Relaxed structures from a DFT study of the etch step (*O)2SiCl2 + HCl(g) + H2O(g) → (*O)SiCl3 + *OH + H2O(g) (HCl breaking the Si-O back bond, with H2O as the proton's relay; once the site has reacted with 1 HCl) on amorphous SiO2 with 4.1 OH per nm²

They can include metastable forms, forms that only their symmetry keeps from distorting, and reference structures, such as a clean host or a free molecule. Many lattices were held, and may come from another functional. Learned potentials proposed many of the starting structures, and made any amorphous part.

A slab (2 Cl, 12 H, 59 O and 29 Si atoms), relaxed in r2SCAN+rVV10 with the first 34 atoms held:
102
Lattice="12.0481 0 0 -0.1842 12.0409 0 0 0 27.5" pbc="T T F"
H 6.495 8.504 6
H 1.397 2.37 6.221
H 5.891 4.253 6.189
H 11.44 11.547 6.235
O 0.269 11.591 6.618
O 0.771 2.226 6.933
O 8.161 3.645 7.092
H 10.633 4.226 7.212
Si 6.606 3.958 7.436
Si 6.571 8.685 7.449
Si 0.771 0.764 7.654
O 7.192 10.182 7.743
H 2.94 4.14 7.884
Si 9.444 3.98 8.027
O 5.941 2.668 8.148
O 7.549 7.546 8.092
O 5.076 8.57 8.086
O 2.237 0.405 8.21
O 6.488 5.182 8.481
O 9.145 0.083 8.704
O 11.695 0.874 8.784
O 9.067 5.368 8.81
O 3.884 10.753 8.875
O 9.703 2.679 8.951
Si 7.654 6.183 8.968
Si 7.948 10.878 9
Si 3.326 0.06 9.347
Si 10.2 1.178 9.301
Si 4.285 9.267 9.312
O 8.806 9.659 9.647
O 2.968 8.441 9.835
O 6.863 11.426 10.101
O 5.329 9.28 10.562
O 2.308 11.819 10.685
Si 2.949 4.268 9.35
O 2.977 5.868 9.493
Si 5.347 2.515 9.645
O 4.48 1.147 9.656
O 4.316 3.701 10.002
O 1.712 3.589 10.182
O 7.345 6.465 10.53
O 6.602 2.649 10.643
Si 2.86 7.021 10.586
O 10.259 1.041 10.905
Si 9.276 9.533 11.196
O 1.447 6.801 11.346
O 10.826 9.886 11.398
O 4.158 7.042 11.578
Si 1.275 3.256 11.723
Si 7.166 11.557 11.713
O 11.714 3.073 11.783
O 9.002 8.053 11.763
O 9.037 3.147 11.898
Si 4.979 8.41 11.913
Si 10.365 2.206 12.037
Si 7.501 2.571 11.991
Si 7.709 7.106 11.953
Si 2.042 0.285 12.143
O 8.402 10.58 12.057
O 7.741 0.985 12.186
O 2.036 1.908 12.237
O 0.349 11.794 12.291
O 6.435 7.992 12.507
O 1.69 4.533 12.665
Si 11.64 10.428 12.68
Si 1.221 6.087 12.787
O 5.998 11.132 12.763
O 4.052 9.249 12.932
O 8.034 6.034 13.093
O 0.613 9.239 13.077
O 6.682 3.251 13.185
O 2.773 11.607 13.269
O 11.748 6.148 13.36
O 10.417 1.5 13.486
O 2.047 7.058 13.822
H 7.207 3.615 13.922
H 6.863 8.899 13.942
O 10.682 10.888 13.913
Si 3.436 10.319 13.993
Si 1.298 8.436 14.315
Si 6.152 10.907 14.382
Si 10.812 0.356 14.547
Si 8.332 6.061 14.691
O 6.955 9.527 14.684
Si 11.323 6.555 14.9
O 2.372 9.489 14.919
O 4.631 10.85 14.939
O 8.361 4.47 15.036
O 9.743 6.818 14.954
O 7.125 0.066 15.123
O 0.201 0.788 15.166
O 0.11 7.918 15.297
O 7.177 6.785 15.55
O 9.7 0.325 15.723
H 7.187 7.747 15.653
H 0.541 0.298 15.918
H 8.464 4.157 15.939
O 11.619 5.357 15.949
H 0.474 5.085 16.123
Si 8.21 0.281 16.292
Cl 7.789 2.048 17.214
Cl 7.887 10.853 17.679

A slab (3 Cl, 15 H, 60 O and 29 Si atoms), relaxed in r2SCAN+rVV10 with the first 34 atoms held:
107
Lattice="12.0481 0 0 -0.1842 12.0409 0 0 0 27.5" pbc="T T F"
H 6.495 8.504 6
H 1.397 2.37 6.221
H 5.891 4.253 6.189
H 11.44 11.547 6.235
O 0.269 11.591 6.618
O 0.771 2.226 6.933
O 8.161 3.645 7.092
H 10.633 4.226 7.212
Si 6.606 3.958 7.436
Si 6.571 8.685 7.449
Si 0.771 0.764 7.654
O 7.192 10.182 7.743
H 2.94 4.14 7.884
Si 9.444 3.98 8.027
O 5.941 2.668 8.148
O 7.549 7.546 8.092
O 5.076 8.57 8.086
O 2.237 0.405 8.21
O 6.488 5.182 8.481
O 9.145 0.083 8.704
O 11.695 0.874 8.784
O 9.067 5.368 8.81
O 3.884 10.753 8.875
O 9.703 2.679 8.951
Si 7.654 6.183 8.968
Si 7.948 10.878 9
Si 3.326 0.06 9.347
Si 10.2 1.178 9.301
Si 4.285 9.267 9.312
O 8.806 9.659 9.647
O 2.968 8.441 9.835
O 6.863 11.426 10.101
O 5.329 9.28 10.562
O 2.308 11.819 10.685
Si 2.952 4.264 9.348
O 2.966 5.864 9.48
Si 5.346 2.518 9.644
O 4.482 1.149 9.66
O 4.326 3.71 10.002
O 1.729 3.553 10.174
O 7.365 6.464 10.528
Si 2.859 7.015 10.579
O 6.598 2.647 10.655
O 10.26 1.037 10.906
Si 9.264 9.535 11.198
O 1.444 6.782 11.333
O 10.799 9.942 11.401
O 4.167 7.019 11.555
Si 1.306 3.231 11.722
Si 7.141 11.573 11.707
O 11.743 3.046 11.784
O 9.012 8.059 11.774
O 9.061 3.161 11.879
Si 4.991 8.385 11.907
Si 10.383 2.203 12.035
Si 7.538 2.576 11.972
Si 7.706 7.114 11.957
O 8.337 10.543 12.08
Si 2.069 0.261 12.162
O 7.774 0.991 12.176
O 2.064 1.887 12.253
O 0.372 11.788 12.338
O 6.44 7.992 12.488
O 1.718 4.515 12.646
Si 11.623 10.437 12.699
Si 1.213 6.058 12.773
O 5.945 11.238 12.758
O 4.031 9.218 12.896
O 8.052 6.035 13.084
O 0.551 9.217 13.095
O 6.746 3.254 13.203
O 11.723 6.089 13.309
O 2.81 11.572 13.277
O 10.398 1.517 13.492
O 2.013 7.044 13.803
H 7.256 3.747 13.891
O 10.626 10.895 13.901
H 7.881 9.781 13.968
Si 3.423 10.246 13.99
H 5.335 2.671 14.145
Si 1.248 8.398 14.321
Si 6.118 11.019 14.373
Si 10.702 0.342 14.564
O 7.186 9.816 14.643
Si 8.216 6.16 14.707
O 4.76 2.352 14.875
Si 11.324 6.453 14.861
O 2.342 9.442 14.906
O 4.65 10.702 14.949
O 9.739 6.648 14.989
O 6.852 0.295 15.167
H 5.269 1.616 15.249
O 7.922 4.647 15.235
H 7.143 8.097 15.242
O 0.055 0.616 15.323
O 0.048 7.853 15.277
O 7.17 7.142 15.416
O 9.465 0.29 15.599
H 0.257 1.507 15.621
H 4.894 3.452 15.85
O 11.862 5.216 15.763
H 7.186 4.585 15.882
Si 8.034 0.394 16.295
Cl 5.14 4.521 16.7
H -0.048 5.357 16.702
Cl 7.818 2.159 17.239
Cl 7.64 10.959 17.662

A slab (3 Cl, 15 H, 60 O and 29 Si atoms), relaxed in r2SCAN+rVV10 with the first 34 atoms held:
107
Lattice="12.0481 0 0 -0.1842 12.0409 0 0 0 27.5" pbc="T T F"
H 6.495 8.504 6
H 1.397 2.37 6.221
H 5.891 4.253 6.189
H 11.44 11.547 6.235
O 0.269 11.591 6.618
O 0.771 2.226 6.933
O 8.161 3.645 7.092
H 10.633 4.226 7.212
Si 6.606 3.958 7.436
Si 6.571 8.685 7.449
Si 0.771 0.764 7.654
O 7.192 10.182 7.743
H 2.94 4.14 7.884
Si 9.444 3.98 8.027
O 5.941 2.668 8.148
O 7.549 7.546 8.092
O 5.076 8.57 8.086
O 2.237 0.405 8.21
O 6.488 5.182 8.481
O 9.145 0.083 8.704
O 11.695 0.874 8.784
O 9.067 5.368 8.81
O 3.884 10.753 8.875
O 9.703 2.679 8.951
Si 7.654 6.183 8.968
Si 7.948 10.878 9
Si 3.326 0.06 9.347
Si 10.2 1.178 9.301
Si 4.285 9.267 9.312
O 8.806 9.659 9.647
O 2.968 8.441 9.835
O 6.863 11.426 10.101
O 5.329 9.28 10.562
O 2.308 11.819 10.685
Si 2.933 4.262 9.352
O 2.948 5.861 9.481
Si 5.338 2.525 9.638
O 4.485 1.15 9.665
O 4.309 3.707 10.003
O 1.713 3.553 10.189
O 7.37 6.487 10.526
O 6.599 2.699 10.64
Si 2.864 7.015 10.583
O 10.248 1.021 10.903
Si 9.31 9.563 11.187
O 10.869 9.911 11.348
O 1.46 6.776 11.357
O 4.183 7.012 11.542
Si 1.305 3.216 11.741
Si 7.163 11.542 11.715
O 11.747 3 11.831
O 9.019 8.095 11.771
Si 7.542 2.578 11.943
O 9.073 3.122 11.908
Si 7.714 7.158 11.949
Si 4.992 8.388 11.905
O 8.456 10.643 12.034
Si 10.39 2.144 12.069
Si 2.089 0.255 12.171
O 7.655 0.999 12.197
O 2.091 1.883 12.26
O 0.399 11.773 12.371
O 6.438 8.007 12.501
O 1.722 4.502 12.663
Si 11.663 10.397 12.672
Si 1.232 6.051 12.794
O 6.027 11.091 12.789
O 4 9.204 12.874
O 8.066 6.062 13.061
O 0.615 9.188 13.052
O 6.767 3.312 13.184
O 11.745 6.083 13.342
O 2.858 11.589 13.279
O 10.379 1.405 13.49
O 2.039 7.024 13.833
H 5.672 2.721 13.895
H 7.323 3.79 13.872
O 10.641 10.782 13.864
Si 3.45 10.245 13.984
Si 1.283 8.402 14.313
Si 6.178 10.992 14.424
O 5.025 2.148 14.504
Si 10.529 0.187 14.566
Si 8.267 6.16 14.673
H 5.664 1.374 14.791
Si 11.342 6.49 14.881
O 2.361 9.454 14.905
O 7.23 9.846 14.88
O 4.686 10.656 14.939
O 9.756 6.707 15.003
O 6.754 0.404 15.084
O 8.038 4.592 15.061
H 8.114 10.205 15.074
O 0.073 7.887 15.273
H 7.154 8.026 15.282
O 8.93 12.023 15.32
H 4.936 2.631 15.35
O 7.172 7.062 15.417
O 11.807 0.458 15.522
H 8.374 4.136 15.848
O 11.843 5.264 15.819
H 11.73 1.202 16.125
Si 7.966 0.786 16.264
Cl 9.441 2.346 16.683
H 11.851 5.392 16.77
Cl 6.481 2.235 17.098
Cl 7.687 11.515 17.835

A slab (3 Cl, 15 H, 60 O and 29 Si atoms), relaxed in r2SCAN+rVV10 with the first 34 atoms held:
107
Lattice="12.0481 0 0 -0.1842 12.0409 0 0 0 27.5" pbc="T T F"
H 6.495 8.504 6
H 1.397 2.37 6.221
H 5.891 4.253 6.189
H 11.44 11.547 6.235
O 0.269 11.591 6.618
O 0.771 2.226 6.933
O 8.161 3.645 7.092
H 10.633 4.226 7.212
Si 6.606 3.958 7.436
Si 6.571 8.685 7.449
Si 0.771 0.764 7.654
O 7.192 10.182 7.743
H 2.94 4.14 7.884
Si 9.444 3.98 8.027
O 5.941 2.668 8.148
O 7.549 7.546 8.092
O 5.076 8.57 8.086
O 2.237 0.405 8.21
O 6.488 5.182 8.481
O 9.145 0.083 8.704
O 11.695 0.874 8.784
O 9.067 5.368 8.81
O 3.884 10.753 8.875
O 9.703 2.679 8.951
Si 7.654 6.183 8.968
Si 7.948 10.878 9
Si 3.326 0.06 9.347
Si 10.2 1.178 9.301
Si 4.285 9.267 9.312
O 8.806 9.659 9.647
O 2.968 8.441 9.835
O 6.863 11.426 10.101
O 5.329 9.28 10.562
O 2.308 11.819 10.685
Si 2.935 4.262 9.352
O 2.95 5.861 9.483
Si 5.339 2.524 9.638
O 4.484 1.15 9.665
O 4.312 3.707 10.004
O 1.716 3.551 10.189
O 7.371 6.486 10.526
O 6.603 2.698 10.636
Si 2.865 7.015 10.583
O 10.245 1.021 10.903
Si 9.313 9.564 11.185
O 10.873 9.908 11.342
O 1.46 6.777 11.355
O 4.183 7.013 11.544
Si 1.302 3.216 11.739
Si 7.163 11.54 11.716
O 11.744 3.002 11.823
O 9.021 8.098 11.77
Si 7.541 2.577 11.943
O 9.071 3.12 11.914
Si 7.718 7.159 11.947
Si 4.995 8.388 11.906
O 8.461 10.647 12.032
Si 10.391 2.144 12.069
Si 2.086 0.253 12.171
O 7.648 0.999 12.201
O 2.085 1.882 12.263
O 0.397 11.771 12.369
O 6.44 8.004 12.501
O 1.716 4.502 12.663
Si 11.662 10.393 12.669
Si 1.226 6.052 12.791
O 6.034 11.08 12.793
O 4.004 9.202 12.879
O 8.078 6.062 13.057
O 0.616 9.187 13.052
O 6.754 3.313 13.176
O 11.738 6.092 13.333
O 2.85 11.583 13.28
O 10.392 1.403 13.489
H 5.656 2.668 13.808
O 2.036 7.021 13.832
H 7.294 3.797 13.872
O 10.635 10.777 13.857
Si 3.447 10.242 13.986
O 4.989 2.02 14.319
Si 1.279 8.398 14.314
Si 6.177 10.993 14.431
Si 10.531 0.182 14.561
H 5.675 1.333 14.738
Si 8.26 6.162 14.669
Si 11.329 6.489 14.874
O 2.359 9.449 14.907
O 7.222 9.846 14.903
O 4.681 10.66 14.941
O 8.054 4.587 15.044
O 9.744 6.725 15.004
O 6.746 0.414 15.076
H 4.633 2.501 15.083
H 8.108 10.205 15.086
O 0.066 7.882 15.268
H 7.138 8.011 15.308
O 8.92 12.033 15.304
O 7.155 7.045 15.422
O 11.806 0.436 15.526
O 11.827 5.249 15.792
H 7.95 4.23 15.937
Si 7.984 0.846 16.231
H 11.695 1.15 16.163
Cl 9.522 2.3 16.739
H 11.641 5.255 16.734
Cl 6.549 2.437 16.882
Cl 7.572 11.638 17.837

A slab (3 Cl, 15 H, 60 O and 29 Si atoms), relaxed in r2SCAN+rVV10 with the first 34 atoms held:
107
Lattice="12.0481 0 0 -0.1842 12.0409 0 0 0 27.5" pbc="T T F"
H 6.495 8.504 6
H 1.397 2.37 6.221
H 5.891 4.253 6.189
H 11.44 11.547 6.235
O 0.269 11.591 6.618
O 0.771 2.226 6.933
O 8.161 3.645 7.092
H 10.633 4.226 7.212
Si 6.606 3.958 7.436
Si 6.571 8.685 7.449
Si 0.771 0.764 7.654
O 7.192 10.182 7.743
H 2.94 4.14 7.884
Si 9.444 3.98 8.027
O 5.941 2.668 8.148
O 7.549 7.546 8.092
O 5.076 8.57 8.086
O 2.237 0.405 8.21
O 6.488 5.182 8.481
O 9.145 0.083 8.704
O 11.695 0.874 8.784
O 9.067 5.368 8.81
O 3.884 10.753 8.875
O 9.703 2.679 8.951
Si 7.654 6.183 8.968
Si 7.948 10.878 9
Si 3.326 0.06 9.347
Si 10.2 1.178 9.301
Si 4.285 9.267 9.312
O 8.806 9.659 9.647
O 2.968 8.441 9.835
O 6.863 11.426 10.101
O 5.329 9.28 10.562
O 2.308 11.819 10.685
Si 2.943 4.262 9.351
O 2.945 5.861 9.487
Si 5.346 2.522 9.644
O 4.477 1.154 9.663
O 4.317 3.709 10.002
O 1.723 3.556 10.195
O 7.36 6.48 10.526
O 6.598 2.678 10.649
Si 2.866 7.017 10.584
O 10.263 1.029 10.905
Si 9.279 9.551 11.196
O 1.458 6.79 11.358
O 10.836 9.904 11.384
O 4.179 7.017 11.549
Si 1.3 3.228 11.74
Si 7.149 11.55 11.716
O 11.743 3.021 11.819
O 9.004 8.078 11.772
O 9.061 3.133 11.908
Si 4.988 8.396 11.907
Si 7.52 2.578 11.978
Si 7.696 7.142 11.954
Si 10.377 2.175 12.05
O 8.424 10.62 12.051
Si 2.081 0.258 12.164
O 7.704 0.994 12.179
O 2.081 1.889 12.274
O 0.392 11.768 12.348
O 6.428 8.004 12.508
O 1.707 4.512 12.673
Si 11.653 10.399 12.68
Si 1.231 6.068 12.794
O 5.986 11.111 12.759
O 3.975 9.214 12.859
O 8.045 6.052 13.075
O 0.6 9.19 13.068
O 6.732 3.313 13.179
O 2.848 11.614 13.29
O 11.756 6.119 13.365
O 10.4 1.452 13.493
O 2.055 7.03 13.835
H 7.269 3.708 13.897
O 10.679 10.852 13.909
H 5.189 2.74 14.024
Si 3.461 10.259 13.978
H 3.947 1.837 14.254
Si 1.3 8.409 14.315
Si 6.157 11.099 14.411
Si 10.812 0.315 14.552
O 4.728 2.196 14.69
Si 8.274 6.201 14.676
Si 11.313 6.542 14.896
O 9.742 6.844 14.946
O 2.361 9.477 14.903
O 7.233 9.952 14.854
H 8.157 10.227 14.879
O 4.687 10.655 14.937
O 6.768 0.473 15.035
H 6.042 1.147 14.996
O 8.167 4.641 15.14
O 0.19 0.759 15.184
O 0.116 7.892 15.302
H 7.131 8.052 15.259
O 7.163 7.093 15.417
O 9.662 0.206 15.701
H 8.453 4.342 16.007
O 11.575 5.338 15.95
H 0.401 0.47 16.077
H 0.424 5.048 16.126
Si 9.257 0.505 17.221
Cl 8.217 2.232 17.431
Cl 7.986 11.023 17.964
Cl 10.969 0.679 18.323

A slab (3 Cl, 15 H, 60 O and 29 Si atoms), relaxed in r2SCAN+rVV10 with the first 34 atoms held:
107
Lattice="12.0481 0 0 -0.1842 12.0409 0 0 0 27.5" pbc="T T F"
H 6.495 8.504 6
H 1.397 2.37 6.221
H 5.891 4.253 6.189
H 11.44 11.547 6.235
O 0.269 11.591 6.618
O 0.771 2.226 6.933
O 8.161 3.645 7.092
H 10.633 4.226 7.212
Si 6.606 3.958 7.436
Si 6.571 8.685 7.449
Si 0.771 0.764 7.654
O 7.192 10.182 7.743
H 2.94 4.14 7.884
Si 9.444 3.98 8.027
O 5.941 2.668 8.148
O 7.549 7.546 8.092
O 5.076 8.57 8.086
O 2.237 0.405 8.21
O 6.488 5.182 8.481
O 9.145 0.083 8.704
O 11.695 0.874 8.784
O 9.067 5.368 8.81
O 3.884 10.753 8.875
O 9.703 2.679 8.951
Si 7.654 6.183 8.968
Si 7.948 10.878 9
Si 3.326 0.06 9.347
Si 10.2 1.178 9.301
Si 4.285 9.267 9.312
O 8.806 9.659 9.647
O 2.968 8.441 9.835
O 6.863 11.426 10.101
O 5.329 9.28 10.562
O 2.308 11.819 10.685
Si 2.938 4.263 9.346
O 2.963 5.859 9.5
Si 5.34 2.519 9.641
O 4.481 1.148 9.661
O 4.302 3.696 10.01
O 1.701 3.546 10.147
O 7.342 6.459 10.529
Si 2.852 7.023 10.586
O 6.574 2.671 10.668
O 10.247 1.05 10.907
Si 9.276 9.532 11.199
O 1.434 6.807 11.333
O 10.822 9.882 11.414
O 4.154 7.04 11.573
Si 1.269 3.251 11.696
Si 7.158 11.546 11.716
O 11.716 3.062 11.776
O 8.995 8.05 11.758
O 9.025 3.151 11.91
Si 4.973 8.411 11.917
Si 10.36 2.204 12.049
Si 7.501 2.564 11.992
Si 7.705 7.104 11.954
Si 2.029 0.255 12.145
O 8.399 10.58 12.055
O 7.725 0.985 12.181
O 2.061 1.903 12.234
O 0.333 11.793 12.272
O 6.427 7.982 12.507
O 1.734 4.531 12.598
Si 11.624 10.431 12.707
Si 1.233 6.079 12.775
O 5.992 11.131 12.764
O 4.052 9.254 12.93
O 8.036 6.023 13.083
O 0.595 9.246 13.111
H 3.642 2.388 13.213
O 6.685 3.236 13.223
O 11.766 6.091 13.348
O 2.767 11.595 13.267
O 10.416 1.525 13.5
H 5.015 2.924 13.833
O 2.057 7.059 13.794
H 7.252 3.631 13.93
O 10.659 10.919 13.916
O 4.156 2.48 14.035
H 6.832 8.875 13.978
Si 3.43 10.309 14.011
Si 1.292 8.417 14.331
Si 6.153 10.907 14.389
Si 10.845 0.379 14.571
Si 8.348 6.037 14.682
O 6.951 9.527 14.692
H 3.314 2.913 14.847
Si 11.357 6.47 14.906
O 2.38 9.46 14.924
O 4.63 10.856 14.938
O 8.316 4.434 14.994
O 9.772 6.746 14.958
O 7.148 0.068 15.101
O 0.273 0.612 15.156
O 0.115 7.853 15.294
H 0.661 1.47 15.4
O 7.199 6.773 15.535
O 9.714 0.406 15.727
Cl 2.108 3.214 15.735
H 7.25 7.724 15.704
H 8.434 4.086 15.885
H 0.458 4.779 15.891
O 11.661 5.256 15.914
Si 8.222 0.311 16.283
Cl 7.735 2.074 17.184
Cl 7.914 10.886 17.666

A slab (3 Cl, 15 H, 60 O and 29 Si atoms), relaxed in r2SCAN+rVV10 with the first 34 atoms held:
107
Lattice="12.0481 0 0 -0.1842 12.0409 0 0 0 27.5" pbc="T T F"
H 6.495 8.504 6
H 1.397 2.37 6.221
H 5.891 4.253 6.189
H 11.44 11.547 6.235
O 0.269 11.591 6.618
O 0.771 2.226 6.933
O 8.161 3.645 7.092
H 10.633 4.226 7.212
Si 6.606 3.958 7.436
Si 6.571 8.685 7.449
Si 0.771 0.764 7.654
O 7.192 10.182 7.743
H 2.94 4.14 7.884
Si 9.444 3.98 8.027
O 5.941 2.668 8.148
O 7.549 7.546 8.092
O 5.076 8.57 8.086
O 2.237 0.405 8.21
O 6.488 5.182 8.481
O 9.145 0.083 8.704
O 11.695 0.874 8.784
O 9.067 5.368 8.81
O 3.884 10.753 8.875
O 9.703 2.679 8.951
Si 7.654 6.183 8.968
Si 7.948 10.878 9
Si 3.326 0.06 9.347
Si 10.2 1.178 9.301
Si 4.285 9.267 9.312
O 8.806 9.659 9.647
O 2.968 8.441 9.835
O 6.863 11.426 10.101
O 5.329 9.28 10.562
O 2.308 11.819 10.685
Si 2.938 4.267 9.346
O 2.976 5.867 9.488
Si 5.337 2.519 9.642
O 4.484 1.145 9.654
O 4.305 3.701 10.001
O 1.697 3.577 10.157
O 7.347 6.459 10.532
Si 2.858 7.02 10.581
O 6.578 2.666 10.664
O 10.252 1.048 10.906
Si 9.277 9.532 11.197
O 1.442 6.803 11.331
O 10.824 9.886 11.409
O 4.159 7.04 11.571
Si 1.271 3.257 11.706
Si 7.16 11.547 11.712
O 11.705 3.092 11.775
O 9.002 8.051 11.76
O 9.027 3.152 11.895
Si 4.979 8.406 11.914
Si 10.366 2.216 12.034
Si 7.505 2.562 11.985
Si 7.713 7.104 11.955
Si 2.03 0.281 12.141
O 8.396 10.575 12.057
O 7.728 0.981 12.184
O 2.009 1.901 12.217
O 0.34 11.786 12.299
O 6.435 7.986 12.509
O 1.717 4.534 12.624
Si 11.625 10.427 12.702
Si 1.239 6.082 12.776
O 5.99 11.131 12.759
O 4.066 9.248 12.941
O 8.05 6.034 13.094
O 0.58 9.236 13.122
O 6.717 3.226 13.232
O 11.768 6.123 13.348
O 2.758 11.593 13.264
O 10.405 1.512 13.481
O 2.065 7.068 13.79
H 7.287 3.635 13.924
O 10.648 10.908 13.912
H 5.165 2.71 13.951
H 6.831 8.878 13.977
Si 3.419 10.309 13.993
O 4.317 2.339 14.28
Si 1.296 8.411 14.333
Si 6.135 10.904 14.377
Si 10.795 0.372 14.552
Si 8.363 6.044 14.691
O 6.929 9.529 14.698
H 4.552 1.576 14.823
Si 11.371 6.472 14.91
O 2.374 9.472 14.924
O 4.61 10.887 14.93
O 8.342 4.442 15.004
O 9.788 6.749 14.983
O 7.098 0.08 15.109
H 3.457 3.307 15.112
O 0.186 0.785 15.168
O 0.134 7.849 15.319
O 7.217 6.776 15.552
O 9.673 0.359 15.723
H 7.254 7.729 15.705
H 8.479 4.103 15.895
H 0.513 4.82 15.888
O 11.687 5.24 15.897
Cl 2.756 4.128 15.953
H 0.423 0.499 16.053
Si 8.181 0.305 16.285
Cl 7.726 2.075 17.186
Cl 7.851 10.89 17.678

A slab (3 Cl, 15 H, 60 O and 29 Si atoms), relaxed in r2SCAN+rVV10 with the first 34 atoms held:
107
Lattice="12.0481 0 0 -0.1842 12.0409 0 0 0 27.5" pbc="T T F"
H 6.495 8.504 6
H 1.397 2.37 6.221
H 5.891 4.253 6.189
H 11.44 11.547 6.235
O 0.269 11.591 6.618
O 0.771 2.226 6.933
O 8.161 3.645 7.092
H 10.633 4.226 7.212
Si 6.606 3.958 7.436
Si 6.571 8.685 7.449
Si 0.771 0.764 7.654
O 7.192 10.182 7.743
H 2.94 4.14 7.884
Si 9.444 3.98 8.027
O 5.941 2.668 8.148
O 7.549 7.546 8.092
O 5.076 8.57 8.086
O 2.237 0.405 8.21
O 6.488 5.182 8.481
O 9.145 0.083 8.704
O 11.695 0.874 8.784
O 9.067 5.368 8.81
O 3.884 10.753 8.875
O 9.703 2.679 8.951
Si 7.654 6.183 8.968
Si 7.948 10.878 9
Si 3.326 0.06 9.347
Si 10.2 1.178 9.301
Si 4.285 9.267 9.312
O 8.806 9.659 9.647
O 2.968 8.441 9.835
O 6.863 11.426 10.101
O 5.329 9.28 10.562
O 2.308 11.819 10.685
Si 2.927 4.267 9.35
O 2.959 5.866 9.499
Si 5.335 2.523 9.641
O 4.481 1.147 9.657
O 4.292 3.696 10.003
O 1.688 3.578 10.177
O 7.344 6.465 10.528
Si 2.855 7.023 10.591
O 6.568 2.687 10.665
O 10.248 1.043 10.902
Si 9.283 9.539 11.199
O 1.443 6.8 11.353
O 10.83 9.889 11.424
O 4.156 7.043 11.577
Si 1.263 3.252 11.724
Si 7.166 11.55 11.712
O 11.71 3.043 11.812
O 8.997 8.059 11.761
O 9.02 3.158 11.883
Si 4.974 8.415 11.917
Si 10.339 2.197 12.045
Si 7.495 2.571 11.988
Si 7.707 7.11 11.951
Si 2.049 0.275 12.148
O 8.418 10.597 12.054
O 7.715 0.99 12.165
O 2.069 1.915 12.244
O 0.353 11.803 12.278
O 6.43 7.989 12.507
O 1.701 4.527 12.655
Si 11.649 10.439 12.703
Si 1.23 6.085 12.797
O 6.012 11.115 12.765
O 4.047 9.257 12.928
O 8.034 6.031 13.083
O 0.626 9.249 13.087
O 6.699 3.217 13.236
O 2.788 11.612 13.273
O 11.761 6.128 13.374
O 10.312 1.48 13.478
H 3.538 2.516 13.593
O 2.059 7.06 13.822
H 7.262 3.621 13.933
H 5.018 2.742 14.03
H 6.86 8.865 13.967
Si 3.453 10.325 14.012
O 10.727 10.919 13.951
Si 1.312 8.44 14.324
O 4.112 2.611 14.365
Si 6.19 10.891 14.386
Si 10.84 0.401 14.562
Si 8.342 6.054 14.681
O 6.992 9.511 14.685
Si 11.335 6.546 14.912
O 9.752 6.807 14.944
O 2.389 9.488 14.926
O 4.67 10.836 14.937
O 0.22 0.974 15.019
O 8.364 4.455 15.002
O 7.193 0.049 15.095
O 0.121 7.911 15.297
O 7.186 6.769 15.543
H 3.576 1.714 15.567
H 0.823 0.673 15.71
H 7.219 7.724 15.693
O 9.76 0.35 15.768
H 8.469 4.118 15.898
O 11.615 5.355 15.968
H 0.46 5.095 16.2
Si 8.251 0.289 16.292
Cl 3.005 1.044 16.589
Cl 7.774 2.065 17.171
Cl 7.901 10.875 17.685

A slab (3 Cl, 15 H, 60 O and 29 Si atoms), relaxed in r2SCAN+rVV10 with the first 34 atoms held:
107
Lattice="12.0481 0 0 -0.1842 12.0409 0 0 0 27.5" pbc="T T F"
H 6.495 8.504 6
H 1.397 2.37 6.221
H 5.891 4.253 6.189
H 11.44 11.547 6.235
O 0.269 11.591 6.618
O 0.771 2.226 6.933
O 8.161 3.645 7.092
H 10.633 4.226 7.212
Si 6.606 3.958 7.436
Si 6.571 8.685 7.449
Si 0.771 0.764 7.654
O 7.192 10.182 7.743
H 2.94 4.14 7.884
Si 9.444 3.98 8.027
O 5.941 2.668 8.148
O 7.549 7.546 8.092
O 5.076 8.57 8.086
O 2.237 0.405 8.21
O 6.488 5.182 8.481
O 9.145 0.083 8.704
O 11.695 0.874 8.784
O 9.067 5.368 8.81
O 3.884 10.753 8.875
O 9.703 2.679 8.951
Si 7.654 6.183 8.968
Si 7.948 10.878 9
Si 3.326 0.06 9.347
Si 10.2 1.178 9.301
Si 4.285 9.267 9.312
O 8.806 9.659 9.647
O 2.968 8.441 9.835
O 6.863 11.426 10.101
O 5.329 9.28 10.562
O 2.308 11.819 10.685
Si 2.951 4.268 9.349
O 2.963 5.868 9.487
Si 5.346 2.519 9.647
O 4.479 1.151 9.657
O 4.323 3.711 9.999
O 1.725 3.571 10.183
O 7.344 6.462 10.522
Si 2.854 7.019 10.584
O 6.59 2.65 10.664
O 10.265 1.034 10.906
Si 9.264 9.529 11.199
O 1.438 6.797 11.339
O 10.804 9.914 11.413
O 4.156 7.03 11.568
Si 1.288 3.247 11.724
Si 7.15 11.568 11.708
O 11.727 3.06 11.776
O 8.997 8.048 11.765
O 9.054 3.157 11.877
Si 7.685 7.115 11.943
Si 4.981 8.398 11.91
Si 10.374 2.205 12.032
Si 7.524 2.574 11.989
O 8.352 10.544 12.079
Si 2.062 0.27 12.158
O 7.778 0.988 12.168
O 2.045 1.898 12.253
O 0.37 11.781 12.332
O 6.426 7.987 12.493
O 1.68 4.532 12.662
Si 11.621 10.434 12.706
Si 1.203 6.086 12.784
O 5.964 11.207 12.757
O 4.031 9.241 12.9
O 8.009 6.022 13.071
O 0.558 9.227 13.12
O 6.747 3.253 13.218
O 11.723 6.164 13.337
O 2.811 11.6 13.28
O 10.408 1.525 13.493
O 2.036 7.056 13.808
H 7.295 3.663 13.907
O 10.62 10.909 13.901
Si 3.44 10.281 13.993
H 7.896 9.7 14.1
Si 1.282 8.416 14.335
Si 6.144 11.003 14.373
Si 10.743 0.359 14.565
Si 8.275 6.211 14.66
O 7.112 9.712 14.669
O 9.69 6.986 14.831
Si 11.254 6.583 14.862
O 2.371 9.464 14.914
O 4.664 10.738 14.951
O 6.987 0.246 15.107
H 7.005 7.997 15.242
O 0.14 0.599 15.255
O 8.316 4.705 15.273
O 0.11 7.87 15.32
O 7.103 7.039 15.419
O 9.569 0.373 15.674
H 0.282 1.376 15.801
O 11.507 5.357 15.886
H 7.741 4.564 16.052
H 10.748 4.791 16.065
Si 8.09 0.405 16.284
H 6.32 5.981 16.717
H 5.49 4.713 17.073
Cl 7.765 2.169 17.223
O 6.355 5.121 17.18
Cl 7.719 10.978 17.662
H 6.906 5.135 18.919
Cl 7.345 5.058 20.14
